Relaxed structures from a DFT study of Y on Mo's site in free-standing monolayer 2H-MoS2

They can include metastable forms and reference structures, such as a clean host or a free molecule. Learned potentials proposed many of the starting structures, and made any amorphous part.

A slab (Mo35S72Y, charge +2, net moment 1 μB), relaxed in r2SCAN+rVV10:
108
Lattice="19.0338 0 0 -9.5169 16.4837 0 0 0 19" pbc="T T F"
S 6.356 1.84 7.942
S 9.519 1.835 7.939
S 12.68 1.839 7.942
S 0.002 2.093 7.915
S 4.774 4.577 7.943
S 7.936 4.58 7.943
S 11.101 4.581 7.943
S 14.263 4.577 7.944
S -1.612 4.693 7.93
S 1.615 4.694 7.928
S 6.354 7.322 7.939
S 9.519 7.317 7.942
S 12.683 7.321 7.939
S -3.181 7.351 7.938
S 0.002 7.369 7.937
S 3.184 7.351 7.938
S -4.739 10.05 7.937
S -1.579 10.076 7.936
S 1.583 10.077 7.936
S 4.743 10.05 7.938
S 7.932 10.057 7.942
S 11.104 10.058 7.942
S -6.269 12.744 7.935
S 6.273 12.745 7.936
S -3.133 12.797 7.936
S 0.002 12.81 7.936
S 3.136 12.797 7.937
S -7.704 15.445 7.911
S 7.71 15.445 7.913
S -4.646 15.53 7.93
S 4.652 15.532 7.933
S -1.558 15.562 7.939
S 1.562 15.562 7.94
S 3.148 1.82 7.971
S 15.886 1.823 7.971
S 9.52 12.824 7.965
Mo 6.391 0.002 9.501
Mo 9.518 0.004 9.502
Mo 12.646 0.003 9.502
Mo 4.76 2.742 9.501
Mo 7.94 2.748 9.501
Mo 11.097 2.749 9.502
Mo 14.275 2.742 9.502
Mo -1.601 2.912 9.501
Mo 1.602 2.916 9.501
Mo 3.201 5.532 9.501
Mo 6.351 5.498 9.501
Mo 9.518 5.492 9.502
Mo 12.686 5.498 9.502
Mo 15.836 5.534 9.502
Mo 0.002 5.557 9.501
Mo 4.766 8.236 9.502
Mo 7.934 8.232 9.502
Mo 11.103 8.232 9.502
Mo 14.271 8.237 9.502
Mo -1.588 8.262 9.501
Mo 1.591 8.262 9.501
Mo -6.319 10.944 9.501
Mo 6.323 10.945 9.502
Mo -3.156 10.976 9.501
Mo 0.002 10.986 9.502
Mo 3.16 10.976 9.502
Mo 9.518 10.976 9.502
Mo -7.821 13.646 9.501
Mo 7.826 13.648 9.502
Mo -4.701 13.701 9.501
Mo -1.564 13.726 9.502
Mo 1.568 13.726 9.502
Mo 4.704 13.701 9.502
Mo -6.195 16.409 9.501
Mo 6.204 16.412 9.502
Y -9.513 16.479 9.497
S 3.148 1.82 11.031
S 15.887 1.824 11.032
S 9.521 12.824 11.038
S 6.356 1.84 11.06
S 9.518 1.835 11.065
S 12.68 1.839 11.062
S 0.003 2.091 11.085
S 4.774 4.576 11.059
S 7.935 4.58 11.06
S 11.101 4.581 11.06
S 14.264 4.577 11.06
S -1.612 4.692 11.073
S 1.615 4.694 11.074
S 6.354 7.322 11.064
S 9.519 7.317 11.061
S 12.683 7.322 11.064
S -3.181 7.351 11.065
S 0.002 7.369 11.066
S 3.184 7.351 11.064
S -4.739 10.05 11.066
S -1.579 10.076 11.067
S 1.583 10.076 11.067
S 4.743 10.05 11.066
S 7.933 10.057 11.061
S 11.104 10.058 11.061
S -6.27 12.745 11.067
S 6.274 12.745 11.068
S -3.133 12.797 11.067
S 0.002 12.81 11.068
S 3.136 12.797 11.068
S -7.705 15.446 11.088
S 7.712 15.447 11.089
S -4.647 15.53 11.072
S 4.653 15.532 11.071
S -1.559 15.562 11.064
S 1.562 15.562 11.065

A slab (Mo35S72Y, net moment 1 μB), relaxed in r2SCAN+rVV10:
108
Lattice="19.0338 0 0 -9.5169 16.4837 0 0 0 19" pbc="T T F"
S 6.353 1.836 7.932
S 9.52 1.835 7.926
S 12.683 1.835 7.929
S 0.004 2.062 7.906
S 4.768 4.579 7.932
S 7.936 4.578 7.928
S 11.102 4.579 7.927
S 14.269 4.582 7.931
S -1.607 4.666 7.931
S 1.61 4.67 7.927
S -3.175 7.347 7.922
S 3.182 7.346 7.924
S 6.351 7.321 7.928
S 9.52 7.321 7.928
S 12.688 7.321 7.926
S 0.004 7.361 7.922
S -4.736 10.051 7.921
S -1.575 10.072 7.92
S 1.584 10.074 7.921
S 4.745 10.053 7.923
S 7.935 10.063 7.93
S 11.104 10.063 7.931
S -6.265 12.749 7.922
S -3.132 12.797 7.921
S 0.006 12.81 7.92
S 3.143 12.799 7.92
S 6.278 12.753 7.925
S -7.71 15.441 7.9
S -4.655 15.535 7.922
S 4.673 15.542 7.929
S 7.735 15.451 7.905
S -1.556 15.559 7.921
S 1.566 15.559 7.92
S 3.161 1.815 7.966
S 15.871 1.827 7.958
S 9.526 12.837 7.963
Mo 4.765 2.749 9.491
Mo 7.939 2.748 9.485
Mo 11.101 2.75 9.484
Mo 14.27 2.749 9.488
Mo -1.604 2.865 9.496
Mo 1.595 2.88 9.497
Mo -3.192 5.537 9.487
Mo 3.196 5.534 9.489
Mo 6.352 5.494 9.486
Mo 9.519 5.493 9.484
Mo 12.685 5.495 9.484
Mo 0.004 5.557 9.49
Mo -4.755 8.239 9.483
Mo 4.762 8.24 9.485
Mo 7.935 8.235 9.485
Mo 11.106 8.234 9.484
Mo -1.584 8.257 9.484
Mo 1.591 8.259 9.485
Mo -6.312 10.946 9.485
Mo 6.323 10.947 9.486
Mo -3.151 10.973 9.482
Mo 0.004 10.986 9.482
Mo 3.16 10.976 9.484
Mo 9.518 10.981 9.489
Mo -7.809 13.644 9.494
Mo -4.696 13.7 9.487
Mo -1.562 13.725 9.483
Mo 1.574 13.726 9.483
Mo 4.706 13.702 9.487
Mo 7.821 13.663 9.495
Mo -6.203 16.422 9.495
Mo 6.235 16.439 9.494
Y -9.498 16.473 9.512
Mo -3.119 16.477 9.486
Mo 0.005 16.482 9.483
Mo 3.126 16.48 9.485
S 3.167 1.816 11.024
S 6.358 1.835 11.042
S 9.521 1.834 11.041
S 12.68 1.835 11.042
S 15.864 1.829 11.028
S 4.771 4.583 11.045
S 7.938 4.578 11.041
S 11.101 4.579 11.041
S 14.267 4.584 11.043
S 6.351 7.322 11.042
S 9.52 7.32 11.041
S 12.688 7.321 11.042
S -3.176 7.351 11.048
S 3.182 7.35 11.048
S -4.734 10.05 11.046
S -1.575 10.074 11.046
S 1.583 10.075 11.047
S 4.743 10.053 11.047
S 7.933 10.06 11.044
S 11.106 10.06 11.041
S -3.128 12.795 11.047
S 0.006 12.81 11.045
S 3.139 12.797 11.049
S 9.526 12.831 11.023
S 4.665 15.54 11.048
S -1.553 15.557 11.046
S 1.564 15.558 11.046
S 0.003 2.073 11.096
S -1.609 4.673 11.051
S 1.611 4.678 11.057
S 0.003 7.367 11.051
S -6.258 12.744 11.056
S 6.271 12.749 11.053
S -7.698 15.433 11.1
S 7.723 15.443 11.095
S -4.647 15.531 11.057

A slab (Mo35S72Y, net moment 3 μB), relaxed in r2SCAN+rVV10:
108
Lattice="19.0338 0 0 -9.5169 16.4837 0 0 0 19" pbc="T T F"
S 6.352 1.838 7.943
S 9.518 1.837 7.94
S 12.683 1.838 7.942
S 0.001 2.068 7.887
S 4.767 4.584 7.943
S 7.934 4.582 7.942
S 11.101 4.582 7.942
S 14.269 4.584 7.942
S -1.605 4.672 7.931
S 1.607 4.672 7.932
S 6.349 7.326 7.941
S 9.517 7.325 7.942
S 12.686 7.326 7.94
S -3.178 7.351 7.937
S 0.001 7.366 7.935
S 3.179 7.351 7.937
S -4.741 10.058 7.936
S -1.579 10.079 7.935
S 1.581 10.079 7.936
S 4.743 10.058 7.938
S 7.932 10.067 7.943
S 11.103 10.067 7.943
S -6.275 12.76 7.931
S -3.139 12.803 7.935
S 0.001 12.815 7.935
S 3.141 12.803 7.936
S 6.276 12.759 7.932
S -7.726 15.452 7.888
S -4.668 15.541 7.931
S 4.67 15.541 7.932
S 7.728 15.452 7.888
S -1.562 15.564 7.937
S 1.564 15.563 7.937
S 3.16 1.826 7.97
S 15.875 1.825 7.97
S 9.517 12.837 7.97
Y 0.001 0.001 9.499
Mo 9.518 0.002 9.498
Mo 4.765 2.752 9.5
Mo 7.936 2.751 9.499
Mo 11.1 2.751 9.498
Mo 14.27 2.753 9.499
Mo -1.599 2.884 9.5
Mo 1.601 2.884 9.5
Mo -3.19 5.535 9.498
Mo 3.191 5.535 9.499
Mo 6.35 5.499 9.499
Mo 9.518 5.496 9.498
Mo 12.686 5.499 9.498
Mo 0.001 5.555 9.499
Mo -4.758 8.243 9.497
Mo 4.76 8.243 9.499
Mo 7.931 8.239 9.499
Mo 11.104 8.239 9.498
Mo -1.587 8.262 9.498
Mo 1.589 8.262 9.498
Mo -6.319 10.956 9.498
Mo -3.156 10.98 9.497
Mo 0.001 10.991 9.498
Mo 3.158 10.98 9.499
Mo 6.321 10.956 9.5
Mo 9.518 10.984 9.5
Mo -7.82 13.658 9.5
Mo -4.707 13.709 9.498
Mo -1.569 13.73 9.497
Mo 1.57 13.73 9.498
Mo 4.708 13.709 9.499
Mo 7.821 13.659 9.501
Mo -6.219 16.429 9.5
Mo 6.222 16.43 9.5
Mo -3.129 16.482 9.499
Mo 3.131 16.482 9.499
S 3.161 1.826 11.03
S 15.875 1.826 11.029
S 9.517 12.837 11.031
S 6.353 1.838 11.055
S 9.518 1.837 11.056
S 12.682 1.838 11.055
S 0.001 2.067 11.112
S 4.767 4.585 11.055
S 7.935 4.582 11.055
S 11.101 4.582 11.054
S 14.268 4.585 11.055
S -1.605 4.673 11.067
S 1.607 4.672 11.067
S 6.349 7.326 11.056
S 9.518 7.324 11.055
S 12.687 7.326 11.055
S -3.178 7.351 11.059
S 0.001 7.367 11.061
S 3.179 7.351 11.06
S -4.74 10.058 11.059
S -1.579 10.079 11.06
S 1.58 10.079 11.061
S 4.742 10.058 11.06
S 7.932 10.066 11.056
S 11.104 10.066 11.055
S -6.273 12.759 11.067
S -3.138 12.803 11.06
S 0.001 12.815 11.06
S 3.139 12.803 11.062
S 6.275 12.759 11.067
S -7.726 15.452 11.112
S -4.667 15.54 11.067
S 4.67 15.541 11.067
S 7.729 15.453 11.113
S -1.562 15.563 11.059
S 1.564 15.563 11.06

A slab (Mo35S72Y, charge +1, net moment 2 μB), relaxed in r2SCAN+rVV10:
108
Lattice="19.0338 0 0 -9.5169 16.4837 0 0 0 19" pbc="T T F"
S 6.356 1.841 7.939
S 9.519 1.839 7.936
S 12.683 1.841 7.938
S 0.002 2.084 7.912
S 4.772 4.583 7.939
S 7.937 4.582 7.938
S 11.101 4.582 7.938
S 14.266 4.583 7.938
S -1.61 4.686 7.93
S 1.614 4.684 7.93
S 6.353 7.324 7.936
S 9.519 7.322 7.938
S 12.686 7.324 7.935
S -3.179 7.353 7.933
S 0.003 7.37 7.931
S 3.184 7.352 7.932
S -4.739 10.054 7.932
S -1.577 10.078 7.931
S 1.583 10.078 7.931
S 4.744 10.054 7.933
S 7.936 10.062 7.939
S 11.103 10.062 7.939
S -6.264 12.747 7.93
S 6.27 12.747 7.93
S -3.133 12.8 7.931
S 0.003 12.814 7.931
S 3.138 12.8 7.931
S -7.71 15.443 7.911
S 7.715 15.444 7.913
S -4.652 15.538 7.93
S 4.656 15.538 7.93
S -1.557 15.564 7.933
S 1.562 15.564 7.933
S 3.162 1.824 7.967
S 15.879 1.824 7.967
S 9.52 12.837 7.966
Y 0.004 0 9.505
Mo 6.396 0.001 9.496
Mo 9.519 0.005 9.495
Mo 12.643 0.002 9.496
Mo 4.766 2.751 9.497
Mo 7.939 2.752 9.496
Mo 11.1 2.752 9.496
Mo 14.273 2.751 9.497
Mo -1.597 2.898 9.498
Mo 1.604 2.895 9.498
Mo -3.195 5.537 9.496
Mo 3.199 5.537 9.496
Mo 6.353 5.498 9.496
Mo 9.519 5.495 9.496
Mo 12.686 5.499 9.496
Mo 0.002 5.561 9.496
Mo 4.764 8.241 9.495
Mo 7.934 8.236 9.496
Mo 11.105 8.236 9.496
Mo 14.274 8.241 9.495
Mo -1.586 8.262 9.495
Mo 1.591 8.262 9.495
Mo -6.318 10.948 9.496
Mo 6.323 10.948 9.496
Mo -3.154 10.978 9.495
Mo 0.003 10.99 9.495
Mo 3.159 10.978 9.495
Mo 9.519 10.984 9.497
Mo -7.808 13.65 9.498
Mo -4.699 13.704 9.496
Mo -1.565 13.73 9.495
Mo 1.57 13.729 9.495
Mo 4.704 13.704 9.496
Mo 7.814 13.65 9.498
Mo -6.206 16.424 9.498
Mo 6.211 16.422 9.498
S 3.163 1.824 11.029
S 15.878 1.824 11.028
S 9.521 12.835 11.029
S 6.357 1.84 11.053
S 9.519 1.838 11.055
S 12.682 1.841 11.054
S 0.002 2.089 11.088
S 4.773 4.584 11.054
S 7.938 4.582 11.053
S 11.101 4.582 11.053
S 14.266 4.584 11.054
S -1.61 4.688 11.064
S 1.615 4.686 11.063
S 6.352 7.324 11.055
S 9.519 7.322 11.053
S 12.686 7.324 11.055
S -3.179 7.353 11.058
S 0.003 7.371 11.06
S 3.184 7.353 11.058
S -4.738 10.054 11.058
S -1.577 10.078 11.059
S 1.582 10.078 11.059
S 4.743 10.053 11.058
S 7.935 10.062 11.054
S 11.104 10.062 11.053
S -6.262 12.746 11.063
S 6.268 12.746 11.064
S -3.132 12.8 11.059
S 0.003 12.814 11.059
S 3.137 12.8 11.06
S -7.705 15.44 11.089
S 7.711 15.441 11.088
S -4.65 15.537 11.064
S 4.654 15.538 11.063
S -1.557 15.563 11.058
S 1.561 15.563 11.058

A slab (Mo35S72Y, charge +1), relaxed in r2SCAN+rVV10:
108
Lattice="19.0338 0 0 -9.5169 16.4837 0 0 0 19" pbc="T T F"
S 6.347 1.839 7.946
S 9.517 1.836 7.944
S 12.673 1.836 7.943
S 0.007 2.097 7.912
S 4.767 4.576 7.946
S 7.932 4.579 7.947
S 11.097 4.582 7.945
S 14.262 4.584 7.948
S -1.617 4.681 7.941
S 1.607 4.704 7.927
S 6.349 7.323 7.944
S 9.518 7.318 7.945
S 12.682 7.321 7.944
S -3.181 7.355 7.939
S 0 7.373 7.939
S 3.181 7.354 7.942
S -4.737 10.05 7.939
S -1.578 10.077 7.94
S 1.583 10.081 7.94
S 4.744 10.057 7.94
S 7.927 10.057 7.943
S 11.101 10.059 7.948
S -6.27 12.741 7.941
S -3.131 12.796 7.939
S 0.006 12.813 7.94
S 3.142 12.802 7.936
S 6.284 12.756 7.946
S -7.694 15.439 7.911
S -4.638 15.522 7.927
S 4.672 15.547 7.946
S 7.736 15.455 7.917
S -1.557 15.561 7.942
S 1.565 15.562 7.94
S 3.133 1.807 7.982
S 15.864 1.844 7.962
S 9.531 12.816 7.962
Y 0.024 0.011 9.497
Mo 6.391 -0.002 9.503
Mo 9.519 0.002 9.503
Mo 12.642 0.002 9.503
Mo 4.751 2.742 9.503
Mo 7.934 2.747 9.503
Mo 14.262 2.746 9.502
Mo 11.097 2.753 9.503
Mo -1.624 2.876 9.501
Mo 1.583 2.931 9.502
Mo -3.198 5.544 9.503
Mo 3.195 5.534 9.503
Mo 6.347 5.496 9.503
Mo 9.515 5.493 9.504
Mo 12.681 5.497 9.504
Mo 0 5.564 9.503
Mo 4.762 8.242 9.503
Mo 7.933 8.233 9.503
Mo 11.102 8.232 9.504
Mo 14.273 8.24 9.504
Mo -1.589 8.262 9.504
Mo 1.589 8.266 9.504
Mo -6.314 10.941 9.503
Mo 6.324 10.947 9.503
Mo -3.155 10.976 9.504
Mo 0.002 10.989 9.504
Mo 3.161 10.982 9.503
Mo 9.51 10.978 9.503
Mo -7.836 13.637 9.501
Mo -4.698 13.7 9.503
Mo -1.563 13.726 9.504
Mo 1.575 13.729 9.503
Mo 4.705 13.705 9.502
Mo 7.849 13.675 9.501
Mo -6.185 16.388 9.502
Mo 6.251 16.444 9.501
S 3.132 1.807 11.022
S 15.865 1.843 11.041
S 9.531 12.818 11.041
S 6.347 1.839 11.06
S 9.517 1.836 11.063
S 12.674 1.835 11.063
S 0.008 2.094 11.088
S 4.767 4.576 11.06
S 7.932 4.578 11.06
S 11.097 4.582 11.062
S 14.263 4.583 11.058
S -1.616 4.679 11.063
S 1.607 4.703 11.078
S 6.349 7.323 11.063
S 9.517 7.319 11.062
S 12.682 7.321 11.064
S -3.181 7.355 11.069
S 0 7.372 11.068
S 3.181 7.353 11.065
S -4.737 10.051 11.069
S -1.578 10.077 11.067
S 1.583 10.081 11.068
S 4.744 10.057 11.067
S 7.927 10.057 11.063
S 11.1 10.06 11.058
S -6.272 12.743 11.064
S -3.132 12.796 11.068
S 0.006 12.813 11.068
S 3.142 12.803 11.07
S 6.285 12.757 11.058
S -7.697 15.442 11.089
S -4.639 15.522 11.078
S 4.674 15.547 11.058
S 7.739 15.457 11.083
S -1.557 15.561 11.065
S 1.565 15.562 11.067

A slab (Mo35S72Y, charge +1, net moment 2 μB), relaxed in HSE06:
108
Lattice="18.902 0 0 -9.451 16.3696 0 0 0 19" pbc="T T F"
S 6.312 1.827 7.949
S 9.452 1.825 7.947
S 12.592 1.827 7.948
S -0.002 2.084 7.92
S 7.881 4.549 7.948
S 11.022 4.549 7.948
S 4.738 4.551 7.949
S 14.165 4.551 7.949
S -1.601 4.658 7.938
S 1.602 4.655 7.938
S -3.159 7.301 7.944
S 0.001 7.319 7.942
S 3.16 7.301 7.944
S 6.307 7.272 7.947
S 9.452 7.269 7.948
S 12.597 7.272 7.947
S -4.707 9.982 7.944
S -1.568 10.007 7.942
S 1.57 10.007 7.942
S 4.709 9.982 7.943
S 7.879 9.99 7.949
S 11.025 9.99 7.949
S -6.218 12.654 7.938
S -3.111 12.709 7.942
S 0.001 12.724 7.942
S 3.113 12.709 7.942
S 6.221 12.654 7.937
S -7.644 15.326 7.917
S 7.646 15.329 7.92
S -4.617 15.428 7.938
S 4.617 15.427 7.937
S -1.547 15.454 7.943
S 1.548 15.454 7.943
S 3.139 1.81 7.978
S 15.768 1.81 7.978
S 9.453 12.746 7.978
Mo 9.451 0.003 9.498
Mo 12.553 -0.001 9.498
Mo 4.734 2.733 9.499
Mo 7.883 2.732 9.498
Mo 11.021 2.732 9.498
Mo 14.17 2.732 9.498
Mo -1.588 2.887 9.499
Mo 1.592 2.882 9.499
Mo -3.174 5.499 9.498
Mo 0.001 5.524 9.499
Mo 3.175 5.499 9.499
Mo 6.308 5.459 9.498
Mo 9.452 5.456 9.498
Mo 12.596 5.459 9.498
Mo -1.577 8.204 9.498
Mo 1.579 8.204 9.498
Mo 4.729 8.183 9.498
Mo 7.878 8.177 9.498
Mo 11.026 8.177 9.498
Mo 14.174 8.182 9.498
Mo -6.274 10.87 9.499
Mo -3.133 10.9 9.498
Mo 0.001 10.912 9.498
Mo 3.135 10.9 9.498
Mo 6.276 10.871 9.498
Mo 9.451 10.903 9.499
Mo -7.749 13.548 9.499
Mo 7.751 13.55 9.499
Mo -4.666 13.607 9.499
Mo -1.555 13.633 9.498
Mo 1.557 13.633 9.498
Mo 4.667 13.607 9.498
Mo -6.156 16.306 9.5
Mo 6.157 16.301 9.498
Y -9.445 16.367 9.502
Mo -3.1 16.368 9.498
S 3.14 1.81 11.02
S 6.312 1.827 11.048
S 9.452 1.824 11.049
S 12.592 1.827 11.047
S 15.767 1.81 11.018
S 7.881 4.549 11.048
S 11.022 4.549 11.048
S 4.739 4.552 11.048
S 14.165 4.551 11.048
S 6.307 7.272 11.049
S 9.452 7.269 11.048
S 12.597 7.271 11.05
S 7.878 9.99 11.048
S 11.025 9.99 11.048
S 9.453 12.745 11.02
S -0.002 2.086 11.079
S -1.601 4.659 11.06
S 1.602 4.656 11.06
S -3.159 7.301 11.053
S 0.001 7.32 11.055
S 3.16 7.301 11.053
S -4.706 9.982 11.053
S -1.568 10.007 11.054
S 1.57 10.007 11.054
S 4.708 9.982 11.053
S -6.218 12.654 11.06
S -3.111 12.709 11.054
S 0.001 12.724 11.054
S 3.113 12.709 11.054
S 6.22 12.654 11.059
S -7.643 15.325 11.083
S 7.644 15.328 11.079
S -4.616 15.427 11.06
S 4.616 15.427 11.059
S -1.547 15.454 11.053
S 1.548 15.455 11.052

A slab (Mo35S72Y, charge +1), relaxed in HSE06:
108
Lattice="18.902 0 0 -9.451 16.3696 0 0 0 19" pbc="T T F"
S 12.582 1.824 7.949
S 0.008 2.099 7.919
S -1.607 4.651 7.948
S 1.595 4.679 7.932
S -3.16 7.304 7.946
S -0.002 7.324 7.947
S -4.705 9.98 7.946
S -1.568 10.007 7.947
S 1.572 10.011 7.946
S 4.71 9.987 7.946
S 7.871 9.984 7.949
S -6.226 12.651 7.947
S -3.109 12.705 7.946
S 0.006 12.724 7.946
S 3.121 12.714 7.942
S -7.628 15.325 7.919
S 7.675 15.343 7.925
S -4.6 15.411 7.931
S -1.545 15.453 7.95
S 1.554 15.454 7.946
S 3.106 1.792 7.996
S 6.302 1.826 7.955
S 9.449 1.823 7.952
S 15.751 1.836 7.967
S 4.732 4.544 7.955
S 7.876 4.546 7.954
S 11.018 4.55 7.952
S 14.161 4.553 7.956
S 3.16 7.304 7.95
S 6.303 7.271 7.952
S 9.45 7.266 7.952
S 12.594 7.27 7.951
S 11.024 9.986 7.956
S 6.24 12.665 7.951
S 9.466 12.722 7.968
S 4.638 15.44 7.951
Y 0.027 0.014 9.495
Mo 9.454 0.001 9.502
Mo 12.553 0.003 9.501
Mo 4.72 2.725 9.504
Mo 7.877 2.727 9.503
Mo 11.018 2.734 9.502
Mo 14.159 2.727 9.501
Mo -1.622 2.861 9.501
Mo 1.569 2.927 9.503
Mo -3.176 5.507 9.503
Mo 0 5.528 9.503
Mo 3.17 5.497 9.504
Mo 6.301 5.457 9.504
Mo 9.447 5.454 9.503
Mo 12.59 5.459 9.503
Mo -1.58 8.205 9.503
Mo 1.577 8.209 9.503
Mo 4.728 8.186 9.503
Mo 7.877 8.174 9.503
Mo 11.023 8.173 9.503
Mo 14.173 8.182 9.503
Mo -6.269 10.865 9.502
Mo -3.134 10.898 9.503
Mo 0.002 10.914 9.502
Mo 3.139 10.907 9.501
Mo 6.28 10.869 9.501
Mo 9.442 10.898 9.501
Mo -7.783 13.533 9.501
Mo -4.663 13.604 9.503
Mo -1.552 13.63 9.502
Mo 1.564 13.633 9.501
Mo 4.673 13.61 9.5
Mo 7.795 13.58 9.499
Mo -6.13 16.264 9.503
Mo 6.207 16.329 9.499
Mo -3.105 16.365 9.503
S 3.105 1.792 11.01
S 15.751 1.834 11.033
S 14.161 4.552 11.048
S 11.023 9.987 11.048
S 6.241 12.666 11.048
S 9.465 12.723 11.033
S 4.639 15.441 11.048
S 6.302 1.825 11.052
S 9.45 1.822 11.053
S 12.583 1.823 11.053
S 0.007 2.094 11.081
S 4.732 4.544 11.053
S 7.876 4.546 11.052
S 11.019 4.549 11.053
S -1.607 4.649 11.056
S 1.595 4.678 11.075
S -3.16 7.303 11.06
S -0.002 7.324 11.059
S 3.16 7.304 11.056
S 6.304 7.272 11.054
S 9.45 7.267 11.054
S 12.594 7.27 11.054
S -4.706 9.98 11.06
S -1.567 10.007 11.058
S 1.572 10.012 11.058
S 4.71 9.988 11.057
S 7.871 9.985 11.054
S -6.228 12.653 11.057
S -3.109 12.705 11.059
S 0.007 12.724 11.058
S 3.122 12.715 11.059
S -7.632 15.328 11.081
S 7.677 15.345 11.071
S -4.601 15.41 11.075
S -1.545 15.453 11.056
S 1.555 15.454 11.056

A slab (Mo35S72Y, charge +1), relaxed in HSE06:
108
Lattice="18.902 0 0 -9.451 16.3696 0 0 0 19" pbc="T T F"
S 6.315 1.825 7.949
S 9.453 1.824 7.948
S -0.01 2.082 7.921
S 7.882 4.549 7.948
S 1.603 4.647 7.939
S 4.739 4.553 7.95
S -1.598 4.668 7.935
S -3.159 7.302 7.946
S 0.003 7.32 7.943
S 3.16 7.301 7.944
S 6.307 7.272 7.948
S 9.452 7.269 7.948
S 12.598 7.272 7.948
S -4.707 9.985 7.944
S -1.568 10.008 7.944
S 1.57 10.007 7.944
S 4.709 9.983 7.944
S 11.028 9.989 7.95
S -6.227 12.661 7.942
S -3.115 12.711 7.943
S 0 12.724 7.944
S 3.113 12.707 7.944
S 6.227 12.658 7.94
S -7.656 15.333 7.904
S 7.643 15.337 7.922
S -4.628 15.431 7.942
S 4.609 15.419 7.936
S -1.55 15.454 7.944
S 1.548 15.454 7.947
S 3.148 1.815 7.974
S 12.596 1.827 7.951
S 15.781 1.802 7.988
S 11.024 4.548 7.95
S 14.167 4.547 7.95
S 7.877 9.989 7.95
S 9.453 12.736 7.975
Mo 9.45 0.003 9.5
Mo 12.555 0 9.501
Mo 4.738 2.733 9.499
Mo 7.884 2.733 9.499
Mo 11.023 2.73 9.5
Mo 14.175 2.729 9.501
Mo -1.576 2.908 9.501
Mo 1.604 2.869 9.5
Mo -3.173 5.497 9.5
Mo 0.001 5.524 9.5
Mo 3.174 5.5 9.499
Mo 6.309 5.459 9.498
Mo 9.452 5.456 9.499
Mo 12.598 5.458 9.5
Mo -1.576 8.205 9.5
Mo 1.58 8.204 9.499
Mo 4.729 8.183 9.499
Mo 7.878 8.176 9.499
Mo 11.026 8.175 9.499
Mo 14.173 8.184 9.5
Mo -6.275 10.872 9.499
Mo -3.134 10.902 9.5
Mo 0.001 10.912 9.5
Mo 3.136 10.899 9.5
Mo 6.275 10.87 9.5
Mo 9.453 10.9 9.499
Mo 7.768 13.546 9.501
Mo -7.766 13.554 9.5
Mo -4.67 13.609 9.499
Mo -1.557 13.633 9.5
Mo 1.557 13.631 9.5
Mo 4.668 13.606 9.501
Mo -6.17 16.318 9.499
Mo 6.145 16.281 9.501
Y -9.435 16.36 9.501
Mo -3.102 16.367 9.499
S 3.149 1.815 11.025
S 6.315 1.825 11.048
S 15.781 1.802 11.014
S 7.882 4.549 11.049
S 11.023 4.549 11.048
S 4.74 4.553 11.047
S 6.307 7.271 11.049
S 9.452 7.269 11.049
S 7.878 9.988 11.048
S 11.028 9.988 11.049
S 9.454 12.735 11.025
S 9.452 1.824 11.051
S 12.595 1.827 11.05
S -0.009 2.082 11.08
S 14.166 4.548 11.05
S 1.604 4.648 11.06
S -1.598 4.669 11.066
S -3.159 7.303 11.053
S 0.003 7.32 11.056
S 3.161 7.3 11.054
S 12.597 7.272 11.051
S -4.707 9.985 11.055
S -1.568 10.008 11.056
S 1.57 10.006 11.055
S 4.709 9.982 11.055
S -6.226 12.661 11.057
S -3.115 12.711 11.056
S -0.001 12.723 11.056
S 3.113 12.707 11.057
S 6.228 12.657 11.061
S -7.654 15.333 11.096
S 7.643 15.337 11.081
S -4.627 15.431 11.056
S 4.609 15.419 11.066
S -1.55 15.454 11.054
S 1.547 15.454 11.054
